CsRbK2CdAs2 (R3m)

This crystal was built from Cs2K2BeAs2 (R-3m; itself a constructed crystal) by replacing 50% of the Cs by Rb in an ordered pattern, then replacing Be by Cd.

Structure relaxed by r2SCAN in our DFT code. Relaxed separately: the hybrid HSE06 (our DFT code), PBEsol (our DFT code) and the machine-learned potential MACE-MPA-0.

Computing times, on virtual CPUs of a shared AMD EPYC server
Method | k-points | One run
r2SCAN (our DFT code) | 7×7×7 | 2.8 min on 1 CPU
r2SCAN (VASP) | 7×7×7 | not given
PBEsol (our DFT code) | 7×7×7 | 84 s on 1 CPU
SCAN+rVV10 (VASP) | 7×7×7 | not given
TPSS (VASP) | 7×7×7 | not given
B1WC (VASP) | 3×3×3 | not given
HSE06 (our DFT code) | 7×7×7 | 73 s on 12 CPUs
MACE-MPA-0 | n/a | under 1 s on 1 CPU
One run is the wall time to compute the 7-atom cell from scratch, at fixed geometry with those k-points, plus any analysis of its bands, orbitals and charges, which differs between methods. Semilocal runs correct the energies, forces and stresses of B1WC (VASP) for a coarse k-mesh, and a single run's time leaves them out.

Property | r2SCAN | HSE06 | PBEsol | MACE-MPA-0
Band gap (eV) | 0.85 | 1.09 | 0.54 | n/a
Formation energy (eV/atom) | −0.544 | −0.464 | −0.390 | −0.404
Volume per atom (Å³) | 42.45 | 43.02 | 40.95 | 43.62
Bulk modulus (GPa) | n/a | n/a | n/a | 13
Harmonic-mean electron mass (m_e) | 0.280 | 0.268 | 0.255 | n/a
Harmonic-mean hole mass (m_e) | 1.51 | 1.43 | 1.33 | n/a
Highest TO phonon at Γ (cm⁻¹) | 258 | n/a | 257 | 243

In r2SCAN the gap is indirect; the valence edge is mainly As p.

At 0 K, r2SCAN finds no imaginary vibration at the zone centre.

The crystal is trigonal (R3m). Its primitive cell in extended XYZ format, in Å:
7
Lattice="-5.9064 0 0 2.9532 -5.1151 0 2.9532 1.705 9.8361" pbc="T T T"
Cd 0 -3.41 9.827
K -2.953 -1.705 1.564
K 2.953 -1.705 8.262
As 0 0 2.467
As 0 -3.41 7.342
Rb 0 0 6.128
Cs 0 -3.41 3.754